Relaxed structures: Fm-3m Pd(111) on P42/mnm GeO2(100)

10 cells of Pd(111) on 5 of GeO2(100), with [21-3] along [012]; the film is strained by −0.7% and −3.2% in the plane and +2.1% along its normal. The learned potential PET-MAD placed the film on the substrate, for up to three pairs of terminations. DFT then relaxed up to 6 Å on each side of the interface, with the rest of the substrate held and the rest of the film rigid, and the same atoms of each slab alone.

The strained slab of Fm-3m Pd(111) alone (Pd60), relaxed in r2SCAN+rVV10:
60
Lattice="-5.7505 4.3996 0 -2.8753 -8.7991 0 0 0 25.6" pbc="T T F"
Pd -2.818 -7.209 7.105
Pd -5.405 -6.329 7.105
Pd -3.393 -4.569 7.105
Pd -5.98 -3.689 7.105
Pd -1.38 -2.809 7.105
Pd -3.968 -1.929 7.105
Pd -6.556 -1.05 7.105
Pd -1.955 -0.17 7.105
Pd -4.543 0.71 7.105
Pd -5.118 3.35 7.105
Pd -3.847 -6.092 9.39
Pd -6.435 -5.212 9.39
Pd -1.835 -4.332 9.39
Pd -4.422 -3.452 9.39
Pd -7.01 -2.572 9.39
Pd -2.41 -1.692 9.39
Pd -4.997 -0.812 9.39
Pd -0.397 0.068 9.39
Pd -2.985 0.948 9.39
Pd -5.573 1.827 9.39
Pd -4.296 -7.603 11.66
Pd -2.283 -5.843 11.66
Pd -4.871 -4.963 11.66
Pd -7.459 -4.083 11.66
Pd -2.858 -3.203 11.66
Pd -5.446 -2.323 11.66
Pd -0.845 -1.443 11.66
Pd -3.433 -0.563 11.66
Pd -6.021 0.316 11.66
Pd -4.008 2.076 11.66
Pd -2.752 -7.358 13.931
Pd -5.34 -6.478 13.931
Pd -3.327 -4.718 13.931
Pd -5.915 -3.838 13.931
Pd -1.315 -2.958 13.931
Pd -3.902 -2.079 13.931
Pd -6.49 -1.199 13.931
Pd -1.89 -0.319 13.931
Pd -4.478 0.561 13.931
Pd -5.053 3.201 13.931
Pd -3.804 -6.199 16.204
Pd -6.392 -5.319 16.204
Pd -1.791 -4.439 16.204
Pd -4.379 -3.559 16.204
Pd -6.967 -2.679 16.204
Pd -2.366 -1.799 16.204
Pd -4.954 -0.919 16.204
Pd -0.354 -0.04 16.204
Pd -2.941 0.84 16.204
Pd -5.529 1.72 16.204
Pd -4.281 -7.672 18.504
Pd -2.269 -5.912 18.504
Pd -4.856 -5.033 18.504
Pd -7.444 -4.153 18.504
Pd -2.844 -3.273 18.504
Pd -5.431 -2.393 18.504
Pd -0.831 -1.513 18.504
Pd -3.419 -0.633 18.504
Pd -6.006 0.247 18.504
Pd -3.994 2.007 18.504
